Relaxed point defects in CsYS2 (R-3m)

Each is one defect in a periodic cell, named by the atoms that it adds and removes. Nearby atoms may have rearranged, and its site needn't be the most stable one. Unless it was free, the lattice is the bulk crystal's, which may come from another functional.

S in place of one Y atom (Cs12S25Y11, charge -2, atomic moments summing to 0.6 μB), loosely relaxed in r2SCAN+rVV10:
48
Lattice="-8.1258 2.3457 -8.0183 -2.0314 -8.21 -8.0183 -10.1572 1.1729 8.0183" pbc="T T T"
Y -10.152 -3.511 -12.03
S -8.119 -2.352 -10.563
S -12.123 -2.315 -10.554
S -10.158 -5.843 -10.53
S -6.162 -5.832 -10.543
Cs -4.185 -4.65 -7.988
Cs -16.228 -4.626 -8.048
Cs -12.15 -4.615 -7.989
Cs -6.14 -1.236 -7.963
Cs -14.096 -1.097 -8.009
Cs -10.108 -1.064 -8.018
Cs -8.187 -4.694 -7.912
S -7.829 -7.127 -5.607
S -4.017 -7.023 -5.46
S -18.278 -3.509 -5.49
S -14.232 -3.497 -5.495
S -6.085 -3.483 -5.452
S -10.155 -3.311 -5.547
S -8.117 0.043 -5.462
S -12.155 0.021 -5.443
Y -14.213 1.23 -4.082
Y -6.138 -5.829 -3.966
Y -12.146 -2.395 -4.005
Y -8.171 -2.409 -3.979
Y -16.248 -2.333 -4.02
Y -4.048 -2.321 -4.009
Y -10.149 1.193 -3.995
Y -6.11 1.182 -4.009
Y -14.234 -5.763 -3.934
S -1.98 -1.151 -2.59
S -14.255 -1.13 -2.591
S -10.15 -1.138 -2.495
S -6.057 -1.121 -2.535
S -12.182 2.355 -2.513
S -12.416 -4.56 -2.429
S -7.933 -4.584 -2.429
S -16.21 2.154 -2.378
Cs -10.158 -3.573 -0.111
Cs -12.328 -0.068 -0.102
Cs -12.15 -6.965 -0.049
Cs -3.922 -0.017 -0.035
Cs -8.099 0.043 0.073
S -10.494 1.135 2.335
S -12.201 -2.37 2.504
S -8.126 -2.402 2.477
S -14.239 1.2 2.541
S -8.701 1.043 3.653
Y -10.135 -1.21 3.941

S in place of one Y atom (Cs12S25Y11, charge -4, atomic moments summing to 0.6 μB), loosely relaxed in r2SCAN+rVV10:
48
Lattice="-8.1258 2.3457 -8.0183 -2.0314 -8.21 -8.0183 -10.1572 1.1729 8.0183" pbc="T T T"
Y -10.124 -3.465 -12.035
S -6.15 -5.829 -10.574
S -8.134 -2.322 -10.597
S -10.171 -5.824 -10.522
S -12.095 -2.283 -10.535
Cs -16.24 -4.649 -8.065
Cs -4.196 -4.703 -7.998
Cs -12.156 -4.618 -7.954
Cs -10.067 -1.026 -8.038
Cs -8.202 -4.681 -7.945
Cs -6.213 -1.511 -7.845
S -7.566 -7.061 -5.795
S -10.12 -3.264 -5.567
S -3.952 -7.02 -5.459
S -18.282 -3.503 -5.509
S -14.24 -3.448 -5.537
S -6.075 -3.513 -5.364
S -12.177 0.063 -5.427
S -8.124 0.053 -5.444
Y -14.182 -5.8 -4.092
Y -6.113 -5.85 -3.977
Y -12.157 -2.363 -4.021
Y -16.268 -2.298 -4.028
Y -4.025 -2.304 -4.006
Y -10.172 1.208 -3.998
Y -6.118 1.203 -3.988
Y -14.359 1.41 -4.035
Y -8.178 -2.39 -3.936
S -14.258 -1.156 -2.673
S -1.96 -1.112 -2.62
S -12.418 -4.548 -2.474
S -10.156 -1.108 -2.465
S -6.068 -1.097 -2.502
S -12.182 2.381 -2.503
S -7.907 -4.56 -2.405
S -16.223 1.785 -2.012
Cs -12.097 -6.943 -0.1
Cs -10.179 -3.53 -0.097
Cs -12.512 -0.105 -0.137
Cs -3.812 -0.075 -0.102
Cs -5.965 -3.39 0.034
Cs -8.124 0.168 0.224
S -10.703 1.119 2.158
S -8.136 -2.386 2.452
S -12.205 -2.338 2.517
S -14.346 1.191 2.536
Y -9.994 -0.941 3.947
S -8.13 0.942 3.941

S in place of one Y atom (Cs12S25Y11, charge +2, atomic moments summing to 0.6 μB), loosely relaxed in r2SCAN+rVV10:
48
Lattice="-8.1258 2.3457 -8.0183 -2.0314 -8.21 -8.0183 -10.1572 1.1729 8.0183" pbc="T T T"
Y -10.182 -3.553 -12.024
S -10.156 -5.866 -10.551
S -12.202 -2.347 -10.569
S -6.094 -5.863 -10.542
S -8.118 -2.355 -10.543
Cs -16.253 -4.657 -8.02
Cs -12.161 -4.664 -8.037
Cs -8.16 -4.718 -7.965
Cs -4.046 -4.716 -8.004
Cs -10.16 -1.171 -8.035
Cs -6.104 -1.151 -8.003
Cs -8.174 2.316 -7.922
S -8.101 -7.065 -5.457
S -4.04 -7.059 -5.493
S -18.273 -3.516 -5.457
S -10.165 -3.474 -5.468
S -6.081 -3.516 -5.524
S -12.177 0.003 -5.512
S -8.126 0.027 -5.494
S -14.197 -3.558 -5.443
Y -6.085 -5.888 -4.062
Y -12.138 -2.297 -4.092
Y -8.139 -2.331 -4.066
Y -14.148 1.185 -4.092
Y -14.397 -5.882 -4.008
Y -4.095 -2.371 -4.017
Y -16.227 -2.339 -4.007
Y -10.14 1.177 -3.995
Y -6.133 1.163 -4.006
S -10.703 -6.192 -3.876
S -11.999 -4.979 -2.686
S -8.099 -4.679 -2.624
S -6.097 -1.19 -2.553
S -2.03 -1.173 -2.582
S -14.186 -1.155 -2.54
S -10.167 -1.192 -2.538
S -12.204 2.339 -2.538
Cs -12.144 0.02 -0.053
Cs -10.126 -3.543 -0.004
Cs -6.101 -3.527 -0.018
Cs -8.085 0.001 -0.021
Cs -4.067 -0.009 -0.014
S -12.19 -2.349 2.501
S -14.219 1.166 2.505
S -8.146 -2.315 2.579
S -10.011 1.249 2.695
Y -10.263 -1.327 4.009
S -8.277 0.299 5.334

Cs in place of one S atom (Cs13S23Y12, charge +3), relaxed in r2SCAN+rVV10:
48
Lattice="-8.1258 2.3457 -8.0183 -2.0314 -8.21 -8.0183 -10.1572 1.1729 8.0183" pbc="T T T"
S -12.082 -4.736 -13.393
Y -10.14 -3.117 -12.358
S -6.23 -5.913 -10.567
S -12.076 -2.404 -10.584
S -8.248 -2.417 -10.57
Cs -10.186 -5.852 -10.408
Cs -16.245 -4.662 -8.059
Cs -4.093 -4.7 -8.04
Cs -10.131 -1.156 -8.035
Cs -6.127 -1.178 -8.039
Cs -12.37 -4.557 -7.75
Cs -7.962 -4.584 -7.748
S -12.417 -0.122 -5.603
S -8.097 -7.046 -5.446
S -18.375 -3.559 -5.391
S -14.288 -3.522 -5.401
S -10.16 -3.473 -5.445
S -6.04 -3.477 -5.406
S -8.121 0.13 -5.372
Y -10.513 0.977 -4.35
Y -5.753 1.006 -4.33
Y -14.154 -5.859 -3.953
Y -6.063 -5.865 -3.99
Y -10.118 -5.831 -3.988
Y -16.298 -2.359 -3.953
Y -12.248 -2.391 -3.96
Y -8.12 -2.304 -3.989
Y -14.297 1.161 -3.963
Y -4.046 -2.323 -3.95
S -8.092 -4.661 -2.551
S -10.137 -1.04 -2.592
S -6.099 -1.032 -2.563
S -12.07 2.315 -2.593
S -12.173 -4.681 -2.504
S -14.255 -1.181 -2.51
S -2.025 -1.158 -2.513
S -16.242 2.369 -2.506
Cs -6.148 -3.537 -0.071
Cs -12.132 0.05 -0.116
Cs -12.185 -7.027 0
Cs -10.136 -3.511 -0.042
Cs -4.045 0.031 -0.017
Cs -8.112 -0.199 0.262
S -12.175 -2.101 2.417
S -14.017 1.083 2.423
S -8.171 -2.383 2.614
S -10.124 1.205 2.575
Y -10.128 -1.099 4.062

Cs in place of one Y atom (Cs13S24Y11, charge -2), relaxed in r2SCAN+rVV10:
48
Lattice="-8.1258 2.3457 -8.0183 -2.0314 -8.21 -8.0183 -10.1572 1.1729 8.0183" pbc="T T T"
Y -10.151 -3.54 -12.03
S -6.155 -5.845 -10.574
S -8.14 -2.41 -10.579
S -10.156 -5.869 -10.522
S -12.11 -2.338 -10.542
Cs -16.274 -4.695 -8.078
Cs -10.092 -1.021 -8.076
Cs -12.163 -4.69 -7.966
Cs -8.173 -4.722 -7.956
Cs -4.224 -4.672 -7.962
Cs -6.154 -1.326 -7.968
Cs -14.036 -1.069 -7.955
S -7.762 -7.215 -5.614
S -10.127 -3.127 -5.618
S -4.003 -7.06 -5.47
S -18.278 -3.515 -5.517
S -14.234 -3.513 -5.535
S -8.105 0.059 -5.468
S -6.103 -3.522 -5.428
S -12.151 0.027 -5.428
Y -14.252 -5.856 -4.05
Cs -10.154 -5.866 -4.013
Y -6.059 -5.872 -3.974
Y -16.257 -2.353 -4.041
Y -12.191 -2.337 -4.014
Y -8.121 -2.318 -3.973
Y -4.062 -2.348 -4.013
Y -14.22 1.161 -4.01
Y -10.141 1.177 -3.985
Y -6.101 1.189 -4.012
S -14.255 -1.199 -2.592
S -2.019 -1.171 -2.6
S -10.155 -1.153 -2.488
S -6.051 -1.11 -2.529
S -12.17 2.335 -2.496
S -12.544 -4.518 -2.41
S -7.777 -4.495 -2.367
S -16.278 1.955 -2.403
Cs -12.136 -7.01 -0.067
Cs -10.169 -3.54 -0.064
Cs -12.37 -0.109 -0.069
Cs -3.897 -0.022 -0.064
Cs -8.11 0.018 0.057
S -10.505 0.974 2.362
S -12.225 -2.411 2.525
S -8.126 -2.37 2.479
S -14.295 1.163 2.52
Y -10.155 -1.203 3.968

Cs in place of one Y atom (Cs13S24Y11, charge -1, atomic moments summing to 0.6 μB), loosely relaxed in r2SCAN+rVV10:
48
Lattice="-8.1258 2.3457 -8.0183 -2.0314 -8.21 -8.0183 -10.1572 1.1729 8.0183" pbc="T T T"
Y -10.134 -3.545 -12.031
S -6.135 -5.854 -10.575
S -8.132 -2.392 -10.571
S -10.159 -5.865 -10.52
S -12.103 -2.341 -10.549
Cs -16.261 -4.691 -8.064
Cs -10.096 -1.041 -8.091
Cs -12.176 -4.694 -7.979
Cs -8.164 -4.717 -7.986
Cs -4.2 -4.678 -7.953
Cs -6.151 -1.307 -7.952
Cs -14.058 -1.082 -7.962
S -7.787 -7.207 -5.596
S -10.132 -3.142 -5.595
S -4.014 -7.05 -5.465
S -18.279 -3.523 -5.526
S -14.233 -3.504 -5.524
S -8.114 0.046 -5.469
S -6.105 -3.532 -5.428
S -12.142 0.024 -5.447
Y -14.272 -5.867 -4.074
Cs -10.154 -5.865 -4.013
Y -6.04 -5.868 -3.951
Y -16.276 -2.362 -4.046
Y -12.202 -2.319 -4.013
Y -8.094 -2.299 -3.956
Y -4.06 -2.346 -4.012
Y -14.199 1.146 -4.01
Y -10.134 1.184 -3.979
Y -6.109 1.198 -4.012
S -14.266 -1.201 -2.582
S -2.016 -1.162 -2.593
S -10.161 -1.158 -2.501
S -6.044 -1.106 -2.527
S -12.172 2.329 -2.496
S -12.524 -4.524 -2.431
S -7.798 -4.503 -2.381
S -16.273 1.965 -2.432
Cs -12.348 -0.095 -0.063
Cs -3.921 -0.016 -0.072
Cs -12.146 -7.014 -0.04
Cs -10.158 -3.532 -0.042
Cs -8.121 0.01 0.036
S -10.48 0.982 2.375
S -12.236 -2.415 2.519
S -8.116 -2.363 2.498
S -14.301 1.164 2.521
Y -10.187 -1.223 3.95

Y in place of one S atom (Cs12S23Y13, charge +1, atomic moments summing to 1.5 μB), loosely relaxed in r2SCAN+rVV10:
48
Lattice="-8.1258 2.3457 -8.0183 -2.0314 -8.21 -8.0183 -10.1572 1.1729 8.0183" pbc="T T T"
S -12.004 -4.798 -13.298
Y -9.908 -3.215 -12.368
S -12.07 -2.43 -10.648
S -8.108 -2.299 -10.596
S -6.136 -5.887 -10.534
Y -11.477 -5.113 -10.487
Cs -10.124 -1.275 -8.087
Cs -16.207 -4.724 -8.042
Cs -8.071 -4.663 -7.996
Cs -4.049 -4.747 -8.014
Cs -12.4 -4.53 -7.569
S -12.346 -0.182 -5.619
S -8.037 -0.106 -5.558
S -8.095 -7.058 -5.499
S -18.174 -3.533 -5.532
S -6.043 -3.543 -5.485
S -14.274 -3.531 -5.354
S -10.141 -3.542 -5.441
Y -10.262 0.802 -4.375
Y -6.113 -5.863 -4.064
Y -10.125 -5.883 -3.996
Y -8.069 -2.386 -4.024
Y -16.236 -2.331 -3.96
Y -4.035 -2.334 -4.022
Y -14.203 1.143 -4.037
Y -6.077 1.16 -4.038
Y -14.235 -5.895 -3.929
Y -12.209 -2.424 -3.935
S -8.073 -4.735 -2.561
S -10.127 -1.207 -2.592
S -6.062 -1.168 -2.551
S -12.059 2.291 -2.644
S -12.161 -4.737 -2.49
S -14.183 -1.171 -2.504
S -2.016 -1.203 -2.516
S -16.19 2.337 -2.53
Cs -6.14 -3.568 -0.073
Cs -12.104 0.103 -0.071
Cs -10.086 -3.504 -0.049
Cs -8.099 -0.056 0.014
Cs -16.177 -0.034 -0.017
Cs -4.025 -0.005 -0.001
Cs -18.244 3.471 0.002
S -12.143 -2.118 2.384
S -8.11 -2.356 2.553
S -14.212 1.198 2.557
S -10.14 1.21 2.571
Y -10.087 -1.099 4.009

Y in place of one S atom (Cs12S23Y13, charge +3, atomic moments summing to 1.1 μB), relaxed in r2SCAN+rVV10:
48
Lattice="-8.1258 2.3457 -8.0183 -2.0314 -8.21 -8.0183 -10.1572 1.1729 8.0183" pbc="T T T"
S -11.959 -4.824 -13.217
Y -9.862 -3.171 -12.409
S -12.056 -2.434 -10.629
S -8.122 -2.336 -10.593
S -6.138 -5.882 -10.526
Y -11.673 -5.003 -10.523
Cs -10.097 -1.22 -8.075
Cs -16.205 -4.717 -8.041
Cs -8.108 -4.671 -8.002
Cs -4.039 -4.747 -8.025
Cs -12.302 -4.562 -7.473
S -12.366 -0.185 -5.618
S -8.1 -7.081 -5.506
S -18.198 -3.565 -5.501
S -6.031 -3.534 -5.497
S -8.03 -0.057 -5.505
S -14.256 -3.543 -5.379
S -10.115 -3.518 -5.427
Y -10.299 0.738 -4.403
Y -6.201 -5.818 -4.147
Y -14.269 1.099 -4.055
Y -5.964 1.108 -4.078
Y -10.133 -5.876 -3.984
Y -8.064 -2.372 -4.005
Y -16.222 -2.349 -3.963
Y -4.029 -2.283 -4.031
Y -14.211 -5.886 -3.924
Y -12.212 -2.437 -3.931
S -8.059 -4.732 -2.574
S -10.124 -1.18 -2.58
S -12.054 2.283 -2.623
S -12.158 -4.739 -2.492
S -14.189 -1.178 -2.519
S -6.056 -1.163 -2.547
S -2.012 -1.211 -2.529
S -16.181 2.338 -2.541
Cs -6.143 -3.571 -0.066
Cs -10.084 -3.518 -0.062
Cs -12.153 0.07 -0.06
Cs -16.197 -0.025 -0.027
Cs -8.104 -0.043 0.027
Cs -3.999 -0.015 -0.011
Cs -18.234 3.476 -0.005
S -12.147 -2.107 2.395
S -8.131 -2.37 2.536
S -14.166 1.182 2.527
S -10.132 1.194 2.577
Y -10.083 -1.102 4.022

Y in place of one S atom (Cs12S23Y13, charge +5), loosely relaxed in r2SCAN+rVV10:
48
Lattice="-8.1258 2.3457 -8.0183 -2.0314 -8.21 -8.0183 -10.1572 1.1729 8.0183" pbc="T T T"
S -11.833 -4.847 -13.136
Y -9.795 -3.071 -12.542
Y -11.691 -4.873 -10.589
S -12.068 -2.425 -10.595
S -8.238 -2.443 -10.567
S -6.168 -5.908 -10.52
Cs -16.185 -4.683 -8.034
Cs -4.052 -4.731 -8.027
Cs -10.1 -1.197 -8.028
Cs -8.088 -4.676 -7.901
Cs -12.274 -4.593 -7.468
S -12.415 -0.195 -5.606
S -8.089 -7.086 -5.452
S -18.2 -3.569 -5.495
S -6.022 -3.509 -5.472
S -14.245 -3.55 -5.353
S -10.118 -3.492 -5.378
S -8.056 0.026 -5.429
Y -10.393 0.71 -4.435
Y -5.847 1.074 -4.172
Y -6.265 -5.75 -4.111
Y -8.061 -2.324 -3.978
Y -4.023 -2.249 -4.022
Y -14.34 1.082 -4.03
Y -14.175 -5.882 -3.885
Y -10.142 -5.862 -3.938
Y -16.223 -2.38 -3.924
Y -12.229 -2.442 -3.894
S -8.072 -4.69 -2.551
S -10.114 -1.077 -2.565
S -6.042 -1.1 -2.552
S -11.953 2.347 -2.586
S -12.157 -4.723 -2.457
S -14.21 -1.167 -2.496
S -2.023 -1.217 -2.498
S -16.178 2.339 -2.499
Cs -6.163 -3.566 -0.05
Cs -10.083 -3.488 -0.081
Cs -12.151 0.109 -0.075
Cs -16.243 -0.019 -0.015
Cs -4.005 -0.013 -0.007
Cs -18.233 3.483 -0.01
Cs -8.105 -0.074 0.128
S -12.133 -2.025 2.379
S -14.097 1.161 2.499
S -8.176 -2.39 2.593
S -10.117 1.194 2.618
Y -10.089 -1.064 4.081

Y in place of one S atom (Cs12S23Y13, charge -1, atomic moments summing to 1.1 μB), loosely relaxed in r2SCAN+rVV10:
48
Lattice="-8.1258 2.3457 -8.0183 -2.0314 -8.21 -8.0183 -10.1572 1.1729 8.0183" pbc="T T T"
S -12.012 -4.798 -13.289
Y -9.913 -3.254 -12.298
S -12.066 -2.414 -10.64
S -8.072 -2.261 -10.587
S -6.132 -5.888 -10.53
Y -11.51 -5.127 -10.407
Cs -10.123 -1.283 -8.077
Cs -4.042 -4.752 -8.014
Cs -16.199 -4.728 -8.045
Cs -8.073 -4.652 -8.019
Cs -12.404 -4.466 -7.586
S -18.172 -3.51 -5.557
S -12.312 -0.183 -5.629
S -8.044 -0.125 -5.571
S -8.108 -7.056 -5.526
S -10.134 -3.549 -5.452
S -6.046 -3.546 -5.493
S -14.283 -3.532 -5.354
Y -10.243 0.818 -4.317
Y -6.099 -5.882 -4.059
Y -10.114 -5.889 -4.006
Y -8.067 -2.393 -4.031
Y -16.233 -2.325 -3.97
Y -4.035 -2.344 -4.028
Y -14.193 1.15 -4.045
Y -6.116 1.195 -4.023
Y -14.25 -5.9 -3.94
Y -12.204 -2.424 -3.948
S -12.085 2.269 -2.66
S -8.062 -4.743 -2.556
S -10.129 -1.246 -2.577
S -12.159 -4.745 -2.493
S -14.181 -1.172 -2.501
S -6.056 -1.163 -2.542
S -2.004 -1.197 -2.515
S -16.193 2.335 -2.519
Cs -6.16 -3.554 -0.061
Cs -10.094 -3.503 -0.053
Cs -12.079 0.106 -0.074
Cs -16.162 -0.038 -0.013
Cs -8.122 -0.017 -0.023
Cs -4.024 -0.016 0.004
Cs -18.247 3.465 0.004
S -12.131 -2.176 2.378
S -8.11 -2.353 2.529
S -14.235 1.203 2.545
S -10.147 1.223 2.56
Y -10.089 -1.098 3.991

Y in place of one S atom (Cs12S23Y13, charge +2, atomic moments summing to 0.9 μB), loosely relaxed in r2SCAN+rVV10:
48
Lattice="-8.1258 2.3457 -8.0183 -2.0314 -8.21 -8.0183 -10.1572 1.1729 8.0183" pbc="T T T"
S -12.016 -4.796 -13.293
Y -9.885 -3.236 -12.412
S -12.059 -2.439 -10.634
S -8.13 -2.32 -10.605
S -6.14 -5.887 -10.529
Y -11.566 -5.049 -10.475
Cs -10.114 -1.26 -8.084
Cs -16.195 -4.72 -8.042
Cs -8.09 -4.67 -8.005
Cs -4.046 -4.746 -8.02
Cs -12.37 -4.55 -7.526
S -12.344 -0.172 -5.602
S -8.098 -7.074 -5.493
S -18.173 -3.553 -5.54
S -6.031 -3.534 -5.487
S -8.023 -0.089 -5.549
S -10.132 -3.535 -5.427
S -14.273 -3.531 -5.35
Y -10.242 0.784 -4.403
Y -6.144 -5.846 -4.129
Y -10.128 -5.883 -3.985
Y -8.069 -2.383 -4.012
Y -16.237 -2.34 -3.951
Y -4.031 -2.298 -4.031
Y -14.243 1.118 -4.043
Y -6.056 1.155 -4.037
Y -14.227 -5.887 -3.921
Y -12.208 -2.425 -3.927
S -8.056 -4.737 -2.574
S -10.126 -1.191 -2.597
S -6.057 -1.165 -2.56
S -12.038 2.289 -2.628
S -12.159 -4.736 -2.489
S -14.185 -1.168 -2.507
S -2.021 -1.211 -2.517
S -16.183 2.334 -2.531
Cs -6.134 -3.571 -0.066
Cs -10.074 -3.503 -0.068
Cs -12.12 0.087 -0.054
Cs -16.191 -0.035 -0.025
Cs -8.102 -0.047 0.016
Cs -4.017 -0.007 -0.003
Cs -18.24 3.472 -0.008
S -12.141 -2.123 2.4
S -8.119 -2.364 2.551
S -14.207 1.204 2.556
S -10.139 1.204 2.583
Y -10.09 -1.102 4.017

Y in place of one S atom (Cs12S23Y13, charge +4, atomic moments summing to 0.4 μB), relaxed in r2SCAN+rVV10:
48
Lattice="-8.1258 2.3457 -8.0183 -2.0314 -8.21 -8.0183 -10.1572 1.1729 8.0183" pbc="T T T"
S -11.914 -4.826 -13.165
Y -9.803 -3.121 -12.415
Y -11.784 -4.898 -10.585
S -12.057 -2.399 -10.589
S -8.134 -2.34 -10.576
S -6.139 -5.873 -10.515
Cs -16.198 -4.694 -8.015
Cs -8.123 -4.676 -7.988
Cs -4.044 -4.732 -8.019
Cs -10.078 -1.21 -8.048
Cs -12.256 -4.59 -7.452
S -12.347 -0.178 -5.597
S -8.099 -7.082 -5.481
S -18.2 -3.548 -5.483
S -6.024 -3.513 -5.478
S -8.045 -0.019 -5.467
S -14.247 -3.538 -5.371
S -10.11 -3.499 -5.391
Y -10.322 0.702 -4.385
Y -6.266 -5.766 -4.143
Y -5.94 1.119 -4.07
Y -10.145 -5.864 -3.96
Y -8.061 -2.348 -3.984
Y -4.033 -2.236 -4.016
Y -14.307 1.095 -4.039
Y -14.2 -5.872 -3.902
Y -12.223 -2.453 -3.905
Y -16.2 -2.346 -3.943
S -8.066 -4.709 -2.553
S -10.129 -1.152 -2.56
S -12.053 2.296 -2.59
S -12.156 -4.734 -2.462
S -14.186 -1.163 -2.501
S -2.014 -1.204 -2.512
S -6.052 -1.139 -2.533
S -16.17 2.349 -2.513
Cs -10.075 -3.497 -0.054
Cs -6.146 -3.555 -0.038
Cs -16.207 -0.014 -0.009
Cs -8.105 -0.017 0.043
Cs -4 -0.004 -0.004
Cs -12.153 0.079 -0.035
Cs -18.227 3.482 -0.001
S -12.135 -2.1 2.416
S -14.159 1.196 2.54
S -8.142 -2.363 2.559
S -10.131 1.198 2.604
Y -10.073 -1.07 4.056

Y in place of one S atom (Cs12S23Y13, charge -2, atomic moments summing to 0.7 μB), relaxed in r2SCAN+rVV10:
48
Lattice="-8.1258 2.3457 -8.0183 -2.0314 -8.21 -8.0183 -10.1572 1.1729 8.0183" pbc="T T T"
S -12.022 -4.801 -13.308
Y -9.914 -3.244 -12.297
S -12.072 -2.414 -10.629
S -8.068 -2.264 -10.578
S -6.136 -5.873 -10.521
Y -11.494 -5.131 -10.393
Cs -10.127 -1.281 -8.075
Cs -4.033 -4.75 -8.004
Cs -16.208 -4.742 -8.041
Cs -8.064 -4.638 -8.019
Cs -12.403 -4.45 -7.579
S -12.311 -0.181 -5.64
S -8.061 -0.129 -5.574
S -8.109 -7.064 -5.524
S -18.169 -3.511 -5.541
S -10.127 -3.541 -5.46
S -6.044 -3.549 -5.502
S -14.292 -3.531 -5.371
Y -10.254 0.815 -4.3
Y -6.102 -5.884 -4.059
Y -10.123 -5.883 -4.019
Y -12.202 -2.423 -3.966
Y -8.065 -2.404 -4.03
Y -16.218 -2.311 -3.97
Y -4.039 -2.347 -4.024
Y -14.178 1.139 -4.044
Y -6.108 1.175 -4.035
Y -14.25 -5.89 -3.947
S -10.127 -1.258 -2.567
S -12.09 2.284 -2.635
S -12.16 -4.736 -2.497
S -8.067 -4.747 -2.542
S -14.169 -1.175 -2.496
S -6.06 -1.169 -2.534
S -2.006 -1.19 -2.51
S -16.186 2.336 -2.537
Cs -6.158 -3.538 -0.058
Cs -12.091 0.099 -0.079
Cs -10.104 -3.512 -0.044
Cs -16.158 -0.034 -0.013
Cs -8.118 -0.015 -0.025
Cs -4.031 -0.025 0.005
Cs -18.233 3.468 0.003
S -12.141 -2.169 2.372
S -8.107 -2.343 2.517
S -14.215 1.184 2.538
S -10.157 1.211 2.546
Y -10.097 -1.108 3.99

Y in place of one Cs atom (Cs11S24Y13, charge +2), loosely relaxed in r2SCAN+rVV10:
48
Lattice="-8.1258 2.3457 -8.0183 -2.0314 -8.21 -8.0183 -10.1572 1.1729 8.0183" pbc="T T T"
Y -10.159 -3.542 -12.096
S -10.154 -5.863 -10.615
S -6.116 -5.86 -10.585
S -12.182 -2.375 -10.579
S -8.134 -2.367 -10.585
Cs -16.113 -4.687 -7.97
Cs -12.172 -4.721 -8.025
Cs -8.148 -4.705 -8.027
Cs -4.121 -4.611 -7.968
Cs -10.212 -1.298 -7.98
Cs -6.052 -1.262 -7.971
S -4.018 -7.066 -5.628
S -18.323 -3.539 -5.635
S -8.124 0.051 -5.629
S -6.109 -3.524 -5.461
S -12.214 -0.014 -5.467
S -8.174 -7.073 -5.401
S -14.161 -3.536 -5.402
S -10.213 -3.545 -5.406
Y -10.118 1.194 -4.086
Y -6.113 1.187 -4.079
Y -6.078 -5.88 -4.023
Y -14.263 -5.845 -4.012
Y -10.112 -5.837 -4.006
Y -16.273 -2.359 -4.023
Y -4.157 -2.403 -3.995
Y -12.185 -2.267 -3.981
Y -8.138 -2.326 -4.023
Y -14.154 1.133 -3.98
S -6.118 -1.153 -2.567
S -10.141 -1.144 -2.569
S -12.159 2.347 -2.573
S -8.12 -4.689 -2.548
S -14.226 -1.179 -2.528
S -12.184 -4.854 -2.27
S -1.878 -1.086 -2.259
S -16.391 2.433 -2.273
Cs -6.109 -3.527 -0.004
Cs -10.085 -3.399 0.045
Cs -12.16 0.017 0.004
Cs -8.14 0.03 -0.005
Cs -4.197 0.016 0.036
S -12.198 -2.278 2.601
S -8.111 -2.29 2.613
S -14.166 1.127 2.603
S -10.155 1.174 2.629
Y -10.16 -1.22 4.004
Y -10.15 1.175 7.169

Y in place of one Cs atom (Cs11S24Y13, charge +1, atomic moments summing to 0.5 μB), loosely relaxed in r2SCAN+rVV10:
48
Lattice="-8.1258 2.3457 -8.0183 -2.0314 -8.21 -8.0183 -10.1572 1.1729 8.0183" pbc="T T T"
Y -10.154 -3.531 -12.088
S -10.158 -5.864 -10.607
S -6.121 -5.858 -10.572
S -12.183 -2.368 -10.574
S -8.132 -2.37 -10.57
Cs -16.162 -4.687 -7.98
Cs -12.187 -4.717 -8.019
Cs -8.133 -4.696 -8.022
Cs -4.098 -4.643 -7.973
Cs -10.204 -1.266 -7.989
Cs -14.24 -1.184 -8.014
Cs -6.067 -1.233 -7.973
S -4.024 -7.066 -5.599
S -18.319 -3.539 -5.601
S -8.133 0.049 -5.602
S -6.081 -3.514 -5.453
S -12.223 -0.02 -5.467
S -8.161 -7.068 -5.426
S -14.183 -3.54 -5.405
S -10.202 -3.536 -5.424
Y -10.139 1.185 -4.071
Y -6.105 1.182 -4.071
Y -14.249 -5.86 -3.971
Y -6.081 -5.873 -4.022
Y -10.116 -5.843 -4.013
Y -16.272 -2.357 -4.022
Y -4.092 -2.363 -3.977
Y -12.192 -2.295 -3.973
Y -8.124 -2.328 -4.024
Y -14.183 1.147 -3.972
S -10.143 -1.153 -2.565
S -6.113 -1.156 -2.556
S -12.164 2.348 -2.564
S -8.11 -4.68 -2.549
S -14.225 -1.176 -2.517
S -12.159 -4.828 -2.33
S -1.938 -1.122 -2.323
S -16.354 2.433 -2.338
Cs -10.111 -3.439 0.042
Cs -12.161 0.017 0.015
Cs -8.144 0.012 0.001
Cs -4.162 0.01 0.027
S -12.189 -2.291 2.576
S -8.125 -2.307 2.611
S -14.17 1.147 2.579
S -10.162 1.17 2.616
Y -10.167 -1.198 4.047
Y -10.153 1.173 7.157
